Relaxed surfaces of SrV2O5 (Pmmn)

Miller indices refer to the conventional cell with roughly a = 3.7 Å, b = 11.4 Å, c = 5.1 Å. A slab's termination, or an adsorbate's site, needn't be the most stable one. Unless it was free, the lattice is the bulk crystal's, which may come from another functional.

A (021) slab (30 O, 6 Sr and 12 V atoms, net moment 4 μB), relaxed in r2SCAN:
48
Lattice="3.7048 0 0 0 15.1782 0 0 0 27.9333" pbc="T T F"
O 0.926 12.83 7.963
O 0.926 0.298 8.571
V 0.926 13.883 9.15
O 0.926 3.374 9.412
O 0.926 6.371 9.443
Sr 2.779 1.563 9.633
V 2.779 6.934 9.693
O 2.779 14.028 9.779
O 2.779 8.598 10.213
V 0.926 4.689 10.426
Sr 0.926 10.08 10.704
O 2.779 5.291 10.774
O 0.926 12.796 10.819
V 2.779 13.03 11.432
O 0.926 1.194 11.462
O 2.779 11.195 11.914
O 0.926 3.919 12.189
V 0.926 2.131 12.822
O 2.779 13.952 12.792
O 0.926 6.929 13.172
Sr 2.779 5.033 13.351
O 0.926 9.88 13.356
O 2.779 2.377 13.453
V 2.779 10.479 13.671
V 0.926 8.16 14.262
O 0.926 1.084 14.481
O 2.779 8.759 14.578
Sr 0.926 13.606 14.582
O 2.779 11.71 14.761
V 2.779 1.33 15.111
O 0.926 4.687 15.142
O 2.779 14.72 15.744
O 0.926 7.444 16.019
O 2.779 2.267 16.471
V 0.926 5.609 16.501
O 2.779 5.843 17.114
Sr 2.779 8.558 17.23
O 0.926 13.348 17.159
V 2.779 13.95 17.507
O 0.926 10.041 17.721
O 0.926 4.611 18.154
V 0.926 11.705 18.24
Sr 0.926 1.898 18.3
O 2.779 0.087 18.522
O 2.779 12.268 18.49
V 2.779 4.756 18.783
O 2.779 3.163 19.362
O 2.779 5.809 19.971

A (101) slab (40 O, 8 Sr and 16 V atoms), relaxed in r2SCAN:
64
Lattice="6.3237 0 0 0 11.1948 0 0 0 26.1866" pbc="T T F"
O 4.679 2.799 7.705
O 4.933 6.249 7.962
O 4.932 10.54 7.955
O 1.965 6.83 8.103
O 1.962 9.962 8.105
V 5.141 1.07 8.375
Sr 2.175 2.799 8.371
V 5.138 4.518 8.378
Sr 6.32 8.392 8.669
V 3.298 6.631 8.999
V 3.296 10.161 8.999
O 0.295 1.377 9.118
O 0.298 4.22 9.117
O 3.555 0.936 9.356
O 3.552 4.661 9.356
O 3.936 8.397 9.37
O 2.431 2.798 10.805
O 2.739 6.421 10.903
O 2.739 10.371 10.902
O 6.15 6.916 10.98
O 6.149 9.878 10.979
V 3.066 1.065 11.249
V 3.065 4.531 11.249
Sr 0.023 2.799 11.291
Sr 4.172 8.396 11.859
V 1.108 6.671 11.983
V 1.107 10.121 11.982
O 4.402 1.305 12.181
O 4.402 4.291 12.181
O 1.485 0.816 12.334
O 1.484 4.781 12.333
O 1.73 8.396 12.445
O 0.253 2.798 13.741
O 0.499 6.414 13.853
O 0.498 10.378 13.853
O 3.905 6.904 14.006
O 3.904 9.89 14.005
V 0.876 1.074 14.204
V 0.875 4.524 14.204
Sr 4.135 2.798 14.328
V 5.241 6.664 14.938
Sr 1.96 8.396 14.896
V 5.241 10.129 14.937
O 2.157 1.317 15.208
O 2.157 4.279 15.207
O 5.568 0.824 15.284
O 5.567 4.774 15.283
O 5.875 8.397 15.382
O 4.37 2.798 16.817
O 4.755 6.534 16.83
O 4.751 10.259 16.83
O 1.685 6.975 17.07
O 1.688 9.818 17.069
V 5.01 1.034 17.187
V 5.008 4.564 17.187
Sr 1.986 2.803 17.517
V 3.168 6.676 17.809
Sr 6.131 8.396 17.816
V 3.166 10.125 17.811
O 0.021 1.233 18.082
O 0.018 4.364 18.084
O 3.374 0.655 18.232
O 3.373 4.946 18.225
O 3.628 8.396 18.481

A (111) slab (40 O, 8 Sr and 16 V atoms), relaxed in r2SCAN:
64
Lattice="6.3237 0 0 2.1705 11.5904 0 0 0 27.3368" pbc="T T F"
O 5.898 8.546 8.017
O 4.157 0.15 8.458
O 1.609 6.544 8.488
O 0.738 0.681 8.575
V 7.337 8.272 8.761
Sr 4.375 10.279 8.873
O 6.819 4.017 9.057
O 1.963 9.77 9.232
V 5.47 0.061 9.409
V 0.976 2.343 9.391
Sr 4.334 3.977 9.749
V 1.09 5.672 10.019
O 2.473 2.32 10.168
O 5.693 1.837 10.25
O 7.046 7.55 10.487
O 4.118 8.033 10.611
O 2.398 5.13 10.894
O 5.727 5.57 11.154
O 4.123 10.871 11.345
O 7.056 11.327 11.305
V 5.397 7.502 11.489
Sr 2.175 9.202 11.822
V 5.207 1.516 12.101
O 4.579 3.316 12.094
V 5.441 10.832 12.344
O 6.052 9.057 12.388
Sr 2.167 3.184 12.589
V 5.223 4.875 12.951
O 3.654 0.98 13.121
O 6.54 1.513 13.069
O 4.848 6.767 13.204
O 1.946 7.197 13.536
O 6.549 4.393 13.801
O 3.646 4.823 14.133
O 4.84 10.61 14.216
O 1.954 10.078 14.268
V 3.271 6.716 14.385
Sr 6.327 8.406 14.748
O 2.442 2.534 14.949
V 3.053 0.758 14.992
O 3.915 8.275 15.242
V 3.288 10.074 15.235
Sr 6.32 2.388 15.514
V 3.098 4.088 15.848
O 1.439 0.264 16.032
O 4.371 0.72 15.992
O 2.768 6.02 16.182
O 6.097 6.461 16.442
O 4.376 3.558 16.726
O 1.448 4.04 16.85
O 2.801 9.753 17.086
O 6.021 9.271 17.169
V 7.405 5.918 17.318
Sr 4.16 7.613 17.588
V 7.518 9.247 17.945
V 3.024 11.53 17.928
O 6.531 1.82 18.105
O 1.676 7.573 18.28
Sr 4.119 1.312 18.464
V 1.158 3.318 18.576
O 6.885 5.047 18.849
O 7.757 10.909 18.762
O 4.337 11.441 18.879
O 2.596 3.044 19.32

A (031) slab (40 O, 8 Sr and 16 V atoms, net moment 4 μB), relaxed in r2SCAN with the first 26 atoms held:
64
Lattice="3.7048 0 0 0 19.0184 0 0 0 29.1228" pbc="T T F"
V 0.926 8.438 12.088
O 2.779 15.108 12.159
O 2.779 9.084 12.254
O 2.779 2.616 12.43
O 2.779 17.938 12.373
O 0.926 1.527 13.676
O 0.926 5.223 13.733
O 0.926 8.054 13.947
O 0.926 14.078 13.852
V 2.779 14.723 14.018
V 2.779 1.884 14.239
Sr 0.926 17.916 14.204
O 0.926 11.124 14.335
O 2.779 16.18 14.787
V 0.926 6.402 14.884
Sr 2.779 9.388 14.919
V 0.926 12.581 15.104
O 2.779 0.232 15.176
O 2.779 13.227 15.271
O 2.779 3.063 15.39
O 2.779 6.759 15.447
O 0.926 5.67 16.692
O 0.926 9.366 16.75
O 0.926 18.22 16.868
O 0.926 12.197 16.964
V 2.779 18.866 17.035
O 0.926 15.984 7.813
O 0.926 18.681 8.007
O 0.926 2.81 8.324
Sr 2.779 1.114 8.818
V 0.926 17.201 8.828
V 0.926 4.276 9.135
O 2.779 4.807 9.146
O 2.779 17.437 9.426
O 0.926 1.066 10.713
O 0.926 16.387 10.668
O 0.926 9.903 10.765
V 2.779 10.471 10.882
O 0.926 3.901 10.952
O 2.779 12.205 11.056
Sr 0.926 13.755 11.21
V 2.779 16.764 11.229
O 0.926 6.973 11.319
V 0.926 2.24 11.869
Sr 2.779 5.255 11.872
Sr 0.926 3.031 17.251
V 2.779 6.046 17.254
O 2.779 1.312 17.803
V 0.926 10.54 17.894
Sr 2.779 13.549 17.913
O 0.926 15.099 18.067
O 2.779 4.385 18.171
V 0.926 16.833 18.24
O 2.779 7.22 18.41
O 2.779 17.401 18.357
O 2.779 10.918 18.454
O 0.926 9.868 19.696
O 0.926 3.479 19.977
V 2.779 4.01 19.988
Sr 0.926 7.172 20.305
V 2.779 10.103 20.295
O 2.779 5.476 20.799
O 2.779 8.623 21.116
O 2.779 11.32 21.31
